Relaxed structures from a DFT study of CF adsorbed on bare RuAl(110)

They can include metastable forms and reference structures, such as a clean host or a free molecule. Learned potentials proposed many of the starting structures, and made any amorphous part.

A slab (Al32CFRu32), relaxed in r2SCAN+rVV10 with the first 32 atoms held:
66
Lattice="11.9071 0 0 -5.9535 8.4196 0 0 0 23" pbc="T T F"
Al 1.488 0 5
Al 4.465 0 5
Al 7.442 0 5
Al 10.419 0 5
Ru 0 2.105 5
Ru 2.977 2.105 5
Ru 5.954 2.105 5
Ru 8.93 2.105 5
Al -1.488 4.21 5
Al 1.488 4.21 5
Al 4.465 4.21 5
Al 7.442 4.21 5
Ru -2.977 6.315 5
Ru 0 6.315 5
Ru 2.977 6.315 5
Ru 5.954 6.315 5
Ru 0 0 7.105
Ru 2.977 0 7.105
Ru 5.954 0 7.105
Ru 8.93 0 7.105
Al -1.488 2.105 7.105
Al 1.488 2.105 7.105
Al 4.465 2.105 7.105
Al 7.442 2.105 7.105
Ru -2.977 4.21 7.105
Ru 0 4.21 7.105
Ru 2.977 4.21 7.105
Ru 5.954 4.21 7.105
Al -4.465 6.315 7.105
Al -1.488 6.315 7.105
Al 1.488 6.315 7.105
Al 4.465 6.315 7.105
Al 4.435 0 9.142
Al 10.449 0.002 9.142
Al 1.488 0.001 9.209
Al 7.442 0.001 9.204
Ru 0 2.112 9.189
Ru 2.977 2.111 9.189
Ru 5.958 2.098 9.207
Ru 8.927 2.1 9.208
Al -1.488 4.211 9.195
Al 1.49 4.205 9.189
Al 4.465 4.211 9.195
Al 7.44 4.216 9.19
Ru -2.977 6.308 9.189
Ru 0.004 6.321 9.208
Ru 2.972 6.322 9.206
Ru 5.953 6.309 9.189
Ru 11.832 0.003 11.29
Al -1.491 2.144 11.292
Al 1.49 2.051 11.288
Al 4.471 2.14 11.291
Al 7.437 2.149 11.284
Ru -2.99 4.23 11.294
Ru 0.015 4.192 11.294
Ru 2.966 4.189 11.296
Ru 5.962 4.232 11.296
Al -1.484 6.277 11.292
Al 1.493 6.274 11.284
Al 4.457 6.282 11.291
Al -4.467 6.369 11.287
Ru -2.902 8.417 11.29
Ru 5.94 0 11.372
Ru 8.943 0.004 11.373
C 7.441 0.005 12.571
F 7.441 0.009 13.898

A slab (Al32CFRu32), relaxed in r2SCAN+rVV10 with the first 32 atoms held:
66
Lattice="11.9071 0 0 -5.9535 8.4196 0 0 0 23" pbc="T T F"
Al 1.488 0 5
Al 4.465 0 5
Al 7.442 0 5
Al 10.419 0 5
Ru 0 2.105 5
Ru 2.977 2.105 5
Ru 5.954 2.105 5
Ru 8.93 2.105 5
Al -1.488 4.21 5
Al 1.488 4.21 5
Al 4.465 4.21 5
Al 7.442 4.21 5
Ru -2.977 6.315 5
Ru 0 6.315 5
Ru 2.977 6.315 5
Ru 5.954 6.315 5
Ru 0 0 7.105
Ru 2.977 0 7.105
Ru 5.954 0 7.105
Ru 8.93 0 7.105
Al -1.488 2.105 7.105
Al 1.488 2.105 7.105
Al 4.465 2.105 7.105
Al 7.442 2.105 7.105
Ru -2.977 4.21 7.105
Ru 0 4.21 7.105
Ru 2.977 4.21 7.105
Ru 5.954 4.21 7.105
Al -4.465 6.315 7.105
Al -1.488 6.315 7.105
Al 1.488 6.315 7.105
Al 4.465 6.315 7.105
Al -4.434 8.416 9.146
Al 1.457 8.415 9.146
Al 10.42 0.005 9.17
Ru -0.008 2.103 9.212
Ru 2.977 2.103 9.185
Ru 5.955 2.103 9.185
Ru 8.938 2.1 9.21
Al -1.492 4.217 9.194
Al 1.503 4.207 9.197
Al 4.467 4.194 9.183
Al 7.429 4.206 9.198
Ru -2.978 6.307 9.187
Ru 0 6.306 9.188
Ru 2.994 6.321 9.239
Ru 5.935 6.323 9.241
Al -1.488 8.411 9.204
Ru 0.011 0.066 11.336
Ru 8.919 0.063 11.336
Al 4.472 2.003 11.263
Al -1.492 2.204 11.314
Al 1.522 2.16 11.285
Al 7.406 2.156 11.285
Ru 3.03 4.144 11.289
Ru 5.903 4.146 11.293
Ru -2.993 4.245 11.287
Ru 0.012 4.245 11.284
Al -1.493 6.332 11.293
Al 1.505 6.3 11.288
Al 7.431 6.307 11.288
Ru -3.023 8.404 11.29
Ru 0.048 8.394 11.288
Al 4.464 6.428 11.355
C 10.42 0.12 12.411
F 4.49 5.422 12.795

A slab (Al32CFRu32), relaxed in rev-vdW-DF2 with the first 32 atoms held:
66
Lattice="11.9714 0 0 -5.9857 8.465 0 0 0 23.1242" pbc="T T F"
Al 1.496 0 5.027
Al 4.489 0 5.027
Al 7.482 0 5.027
Al 10.475 0 5.027
Ru 0 2.116 5.027
Ru 2.993 2.116 5.027
Ru 5.986 2.116 5.027
Ru 8.978 2.116 5.027
Al -1.496 4.233 5.027
Al 1.496 4.233 5.027
Al 4.489 4.233 5.027
Al 7.482 4.233 5.027
Ru -2.993 6.349 5.027
Ru 0 6.349 5.027
Ru 2.993 6.349 5.027
Ru 5.986 6.349 5.027
Ru 0 0 7.143
Ru 2.993 0 7.143
Ru 5.986 0 7.143
Ru 8.978 0 7.143
Al -1.496 2.116 7.143
Al 1.496 2.116 7.143
Al 4.489 2.116 7.143
Al 7.482 2.116 7.143
Ru -2.993 4.233 7.143
Ru 0 4.233 7.143
Ru 2.993 4.233 7.143
Ru 5.986 4.233 7.143
Al -4.489 6.349 7.143
Al -1.496 6.349 7.143
Al 1.496 6.349 7.143
Al 4.489 6.349 7.143
Al 10.499 0 9.188
Ru 0 2.12 9.239
Ru 2.994 2.119 9.24
Al -1.496 4.231 9.236
Al 1.498 4.225 9.229
Al 4.489 4.231 9.236
Al 7.481 4.238 9.229
Ru -2.993 6.342 9.239
Ru 5.985 6.344 9.24
Al -1.52 8.463 9.188
Ru 5.99 2.107 9.254
Ru 8.975 2.109 9.256
Ru 0.004 6.354 9.256
Ru 2.988 6.356 9.255
Al -4.489 8.464 9.252
Al 1.496 8.464 9.252
Ru 11.89 0.001 11.329
Ru 0.015 4.208 11.331
Ru 2.981 4.205 11.332
Ru -3.008 4.253 11.331
Ru 5.997 4.256 11.332
Ru -2.911 8.46 11.329
Ru 8.986 0.001 11.418
Al 1.498 2.054 11.375
Al 4.503 2.148 11.38
Al -1.506 2.153 11.38
Al 7.478 2.164 11.361
Al -1.486 6.309 11.381
Al 1.501 6.298 11.362
Al 4.476 6.313 11.381
Al -4.491 6.408 11.375
Ru -0.008 8.461 11.419
C 7.483 0.001 12.635
F 7.483 0.002 13.975

A slab (Al32CFRu32), relaxed in vdW-DF2 with the first 32 atoms held:
66
Lattice="12.2309 0 0 -6.1155 8.6486 0 0 0 23.6256" pbc="T T F"
Al 1.528 0 5.136
Al 4.586 0 5.136
Al 7.644 0 5.136
Al 10.702 0 5.136
Ru 0 2.162 5.136
Ru 3.058 2.162 5.136
Ru 6.116 2.162 5.136
Ru 9.173 2.162 5.136
Al -1.529 4.324 5.136
Al 1.529 4.324 5.136
Al 4.586 4.324 5.136
Al 7.644 4.324 5.136
Ru -3.058 6.487 5.136
Ru 0 6.487 5.136
Ru 3.058 6.487 5.136
Ru 6.116 6.487 5.136
Ru 0 0 7.298
Ru 3.058 0 7.298
Ru 6.116 0 7.298
Ru 9.173 0 7.298
Al -1.528 2.162 7.298
Al 1.529 2.162 7.298
Al 4.586 2.162 7.298
Al 7.644 2.162 7.298
Ru -3.058 4.324 7.298
Ru 0 4.324 7.298
Ru 3.058 4.324 7.298
Ru 6.116 4.324 7.298
Al -4.586 6.487 7.298
Al -1.528 6.487 7.298
Al 1.529 6.487 7.298
Al 4.586 6.487 7.298
Al 1.529 0 9.449
Al 10.731 0.001 9.389
Ru 6.121 2.147 9.45
Ru 0.002 2.169 9.433
Ru 3.057 2.166 9.433
Al -1.531 4.324 9.431
Al 1.531 4.319 9.43
Al 4.588 4.323 9.431
Al 7.643 4.332 9.432
Ru -3.059 6.481 9.434
Ru 6.115 6.482 9.435
Al -1.558 8.647 9.388
Al 7.644 -0.001 9.459
Ru 9.169 2.149 9.451
Ru 0.001 6.496 9.459
Ru 3.056 6.498 9.457
Ru 12.16 0.005 11.578
Al 1.535 2.103 11.616
Al 4.607 2.178 11.616
Al 7.639 2.244 11.577
Al 10.681 2.178 11.618
Ru -3.06 4.346 11.582
Ru -0.002 4.28 11.58
Ru 3.064 4.282 11.582
Ru 6.114 4.351 11.583
Al 1.532 6.377 11.59
Al -4.589 6.54 11.622
Al -1.521 6.452 11.617
Al 4.578 6.463 11.618
Ru -2.983 8.644 11.579
Ru 0.011 8.636 11.694
Ru 3.038 8.64 11.691
C 1.525 8.379 12.914
F 1.525 8.304 14.281

A slab (Al32CFRu32), relaxed in RPBE with the first 32 atoms held:
66
Lattice="12.0857 0 0 -6.0428 8.5458 0 0 0 23.345" pbc="T T F"
Al 1.51 0 5.075
Al 4.532 0 5.075
Al 7.554 0 5.075
Al 10.575 0 5.075
Ru 0 2.137 5.075
Ru 3.022 2.137 5.075
Ru 6.043 2.137 5.075
Ru 9.064 2.137 5.075
Al -1.51 4.273 5.075
Al 1.51 4.273 5.075
Al 4.532 4.273 5.075
Al 7.554 4.273 5.075
Ru -3.022 6.41 5.075
Ru 0 6.41 5.075
Ru 3.022 6.41 5.075
Ru 6.043 6.41 5.075
Ru 0 0 7.212
Ru 3.022 0 7.212
Ru 6.043 0 7.212
Ru 9.064 0 7.212
Al -1.51 2.137 7.212
Al 1.51 2.137 7.212
Al 4.532 2.137 7.212
Al 7.554 2.137 7.212
Ru -3.022 4.273 7.212
Ru 0 4.273 7.212
Ru 3.022 4.273 7.212
Ru 6.043 4.273 7.212
Al -4.532 6.41 7.212
Al -1.51 6.41 7.212
Al 1.51 6.41 7.212
Al 4.532 6.41 7.212
Al 1.511 0 9.347
Al 4.507 -0.001 9.282
Al 7.554 0 9.347
Al 10.6 0.001 9.282
Ru 0 2.142 9.321
Ru 3.023 2.141 9.321
Ru 6.048 2.129 9.337
Ru 9.06 2.131 9.339
Al -1.511 4.273 9.331
Al 1.512 4.266 9.325
Al 4.532 4.273 9.331
Al 7.552 4.28 9.325
Ru -3.021 6.404 9.321
Ru 0.005 6.415 9.339
Ru 3.016 6.417 9.337
Ru 6.042 6.405 9.321
Ru 12.005 0.003 11.446
Al 7.549 2.185 11.447
Ru -3.035 4.295 11.45
Ru 0.014 4.251 11.45
Al 1.515 6.359 11.448
Ru -2.941 8.543 11.446
Ru 9.063 0.002 11.546
Al 1.513 2.08 11.457
Al -1.519 2.173 11.462
Al 4.543 2.168 11.461
Ru 3.012 4.249 11.451
Ru 6.053 4.297 11.451
Al -1.503 6.374 11.461
Al 4.522 6.378 11.46
Al -4.534 6.467 11.457
Ru 0.002 8.544 11.546
C 1.511 8.541 12.763
F 1.511 8.543 14.114

A slab (Al32CFRu32), relaxed in rev-vdW-DF2 with the first 32 atoms held:
66
Lattice="11.9714 0 0 -5.9857 8.465 0 0 0 23.1242" pbc="T T F"
Al 1.496 0 5.027
Al 4.489 0 5.027
Al 7.482 0 5.027
Al 10.475 0 5.027
Ru 0 2.116 5.027
Ru 2.993 2.116 5.027
Ru 5.986 2.116 5.027
Ru 8.978 2.116 5.027
Al -1.496 4.233 5.027
Al 1.496 4.233 5.027
Al 4.489 4.233 5.027
Al 7.482 4.233 5.027
Ru -2.993 6.349 5.027
Ru 0 6.349 5.027
Ru 2.993 6.349 5.027
Ru 5.986 6.349 5.027
Ru 0 0 7.143
Ru 2.993 0 7.143
Ru 5.986 0 7.143
Ru 8.978 0 7.143
Al -1.496 2.116 7.143
Al 1.496 2.116 7.143
Al 4.489 2.116 7.143
Al 7.482 2.116 7.143
Ru -2.993 4.233 7.143
Ru 0 4.233 7.143
Ru 2.993 4.233 7.143
Ru 5.986 4.233 7.143
Al -4.489 6.349 7.143
Al -1.496 6.349 7.143
Al 1.496 6.349 7.143
Al 4.489 6.349 7.143
Al 10.475 0.005 9.218
Ru 2.993 2.118 9.235
Ru 5.989 2.117 9.238
Al -1.501 4.239 9.233
Al 1.505 4.233 9.238
Al 4.494 4.22 9.218
Al 7.471 4.231 9.241
Ru -2.993 6.344 9.235
Ru -0.001 6.343 9.237
Al -4.462 8.462 9.187
Al -1.496 8.46 9.246
Al 1.47 8.461 9.19
Ru -0.006 2.114 9.261
Ru 8.986 2.11 9.26
Ru 3.012 6.355 9.291
Ru 5.965 6.358 9.295
Ru 3.042 4.157 11.31
Ru 5.931 4.159 11.325
Ru -2.998 4.265 11.326
Ru -0.003 4.268 11.323
Ru 0.055 8.438 11.328
Ru -3.049 8.454 11.328
Ru 8.967 0.041 11.384
Ru 0.014 0.053 11.379
Al 4.497 2.009 11.354
Al -1.503 2.207 11.392
Al 1.511 2.169 11.376
Al 7.459 2.161 11.376
Al 1.515 6.317 11.374
Al 7.475 6.329 11.366
Al -1.505 6.378 11.377
Al 4.488 6.431 11.455
C 10.48 0.154 12.459
F 4.648 5.516 12.951

A slab (Al32CFRu32), relaxed in vdW-DF2 with the first 32 atoms held:
66
Lattice="12.2309 0 0 -6.1155 8.6486 0 0 0 23.6256" pbc="T T F"
Al 1.528 0 5.136
Al 4.586 0 5.136
Al 7.644 0 5.136
Al 10.702 0 5.136
Ru 0 2.162 5.136
Ru 3.058 2.162 5.136
Ru 6.116 2.162 5.136
Ru 9.173 2.162 5.136
Al -1.529 4.324 5.136
Al 1.529 4.324 5.136
Al 4.586 4.324 5.136
Al 7.644 4.324 5.136
Ru -3.058 6.487 5.136
Ru 0 6.487 5.136
Ru 3.058 6.487 5.136
Ru 6.116 6.487 5.136
Ru 0 0 7.298
Ru 3.058 0 7.298
Ru 6.116 0 7.298
Ru 9.173 0 7.298
Al -1.528 2.162 7.298
Al 1.529 2.162 7.298
Al 4.586 2.162 7.298
Al 7.644 2.162 7.298
Ru -3.058 4.324 7.298
Ru 0 4.324 7.298
Ru 3.058 4.324 7.298
Ru 6.116 4.324 7.298
Al -4.586 6.487 7.298
Al -1.528 6.487 7.298
Al 1.529 6.487 7.298
Al 4.586 6.487 7.298
Al 10.702 0.009 9.419
Ru 3.06 2.163 9.426
Ru 6.117 2.162 9.43
Al -1.533 4.334 9.433
Al 1.534 4.327 9.427
Al 4.592 4.312 9.421
Al 7.633 4.324 9.434
Ru -3.058 6.484 9.427
Ru -0.001 6.483 9.432
Al -4.557 8.647 9.387
Al -1.528 8.644 9.445
Al 1.5 8.646 9.393
Ru -0.005 2.159 9.457
Ru 9.179 2.156 9.457
Ru 3.078 6.498 9.497
Ru 6.092 6.502 9.509
Ru 3.077 4.23 11.547
Al 4.596 2.062 11.602
Al 1.534 2.2 11.607
Al 7.626 2.189 11.604
Al -1.535 2.314 11.62
Ru 6.085 4.227 11.569
Ru -3.08 4.375 11.575
Ru 0.013 4.379 11.572
Al -4.588 6.488 11.605
Al -1.54 6.519 11.621
Al 1.552 6.475 11.621
Ru -3.11 8.646 11.578
Ru 0.049 8.627 11.578
Ru 9.197 0.042 11.656
Ru -0.016 0.062 11.651
Al 4.578 6.527 11.696
C 10.71 0.341 12.738
F 4.822 5.781 13.266

A slab (Al32CFRu32), relaxed in RPBE with the first 32 atoms held:
66
Lattice="12.0857 0 0 -6.0428 8.5458 0 0 0 23.345" pbc="T T F"
Al 1.51 0 5.075
Al 4.532 0 5.075
Al 7.554 0 5.075
Al 10.575 0 5.075
Ru 0 2.137 5.075
Ru 3.022 2.137 5.075
Ru 6.043 2.137 5.075
Ru 9.064 2.137 5.075
Al -1.51 4.273 5.075
Al 1.51 4.273 5.075
Al 4.532 4.273 5.075
Al 7.554 4.273 5.075
Ru -3.022 6.41 5.075
Ru 0 6.41 5.075
Ru 3.022 6.41 5.075
Ru 6.043 6.41 5.075
Ru 0 0 7.212
Ru 3.022 0 7.212
Ru 6.043 0 7.212
Ru 9.064 0 7.212
Al -1.51 2.137 7.212
Al 1.51 2.137 7.212
Al 4.532 2.137 7.212
Al 7.554 2.137 7.212
Ru -3.022 4.273 7.212
Ru 0 4.273 7.212
Ru 3.022 4.273 7.212
Ru 6.043 4.273 7.212
Al -4.532 6.41 7.212
Al -1.51 6.41 7.212
Al 1.51 6.41 7.212
Al 4.532 6.41 7.212
Al 10.576 0.005 9.31
Ru -0.006 2.134 9.342
Ru 3.021 2.138 9.317
Ru 6.046 2.138 9.317
Ru 9.071 2.131 9.34
Al -1.514 4.28 9.328
Al 1.518 4.274 9.33
Al 4.534 4.259 9.313
Al 7.545 4.272 9.332
Ru -3.022 6.403 9.318
Ru -0.001 6.403 9.319
Al -4.504 8.541 9.283
Al -1.511 8.54 9.341
Al 1.483 8.54 9.285
Ru 3.046 6.415 9.382
Ru 6.017 6.417 9.384
Al 4.538 2.038 11.438
Ru 3.063 4.194 11.424
Ru 6.002 4.194 11.431
Ru -3.028 4.305 11.444
Ru 0.001 4.308 11.441
Ru -3.074 8.537 11.447
Ru 0.05 8.524 11.446
Ru 0.002 0.05 11.5
Ru 9.067 0.043 11.501
Al -1.514 2.227 11.473
Al 1.524 2.18 11.455
Al 7.536 2.172 11.455
Al -1.518 6.438 11.459
Al 1.522 6.389 11.455
Al 7.548 6.394 11.452
Al 4.534 6.473 11.588
C 10.578 0.188 12.58
F 4.592 5.632 13.142
